Relaxed surfaces of SrZnBi2 (Cmcm)

Miller indices refer to the conventional cell with roughly a = 4.6 Å, b = 12.3 Å, c = 8.2 Å. A slab's termination, or an adsorbate's site, needn't be the most stable one. Unless it was free, the lattice is the bulk crystal's, which may come from another functional.

A (001) slab (8 Bi, 4 Sr and 4 Zn atoms), relaxed in r2SCAN+rVV10 with the first 8 atoms held:
16
Lattice="4.4442 0 0 2.2221 6.0622 0 0 0 31.7141" pbc="T T F"
Bi 4.444 4.508 11.988
Sr 4.444 0.73 13.713
Zn 2.222 3.286 13.713
Bi 4.444 4.508 15.439
Bi 2.222 1.554 16.275
Zn 4.444 2.776 18.001
Sr 2.222 5.332 18.001
Bi 2.222 1.554 19.727
Bi 2.222 2.311 8.075
Sr 2.222 5.61 9.255
Zn 4.444 3.005 9.614
Bi 2.222 1.442 11.193
Bi 4.444 4.62 20.521
Zn 2.222 3.057 22.101
Sr 4.444 0.452 22.459
Bi 4.444 3.751 23.639

A (112) slab (16 Bi, 8 Sr and 8 Zn atoms), relaxed in r2SCAN+rVV10 with the first 16 atoms held:
32
Lattice="6.4566 0 0 3.059 11.9657 0 0 0 25.7401" pbc="T T F"
Zn 3.85 8.348 10.69
Bi 5.762 10.747 10.7
Sr 4.241 1.874 11.195
Bi 4.232 5.363 11.283
Bi 7.151 4.017 11.467
Sr 7.142 7.506 11.555
Bi 8.681 10.599 12.05
Zn 1.077 1.032 12.059
Zn 2.321 5.437 13.681
Bi 4.232 7.836 13.69
Sr 5.771 10.929 14.185
Bi 2.703 2.452 14.273
Bi 5.622 1.107 14.457
Sr 5.613 4.596 14.545
Bi 7.151 7.689 15.04
Zn 2.606 10.088 15.05
Bi 3.851 2.453 7.618
Bi 5.601 9.53 7.812
Zn 2.393 0.238 8.12
Sr 5.527 5.571 8.199
Bi 2.269 7.011 8.502
Sr 8.796 10.657 8.52
Bi 6.774 2.184 8.633
Zn 2.481 4.35 9.203
Zn 0.916 2.12 16.537
Bi 3.08 4.286 17.107
Sr 4.117 7.778 17.22
Bi 4.188 11.425 17.238
Sr 4.327 0.899 17.541
Zn 7.461 6.232 17.62
Bi 7.312 8.906 17.929
Bi 6.003 4.017 18.122
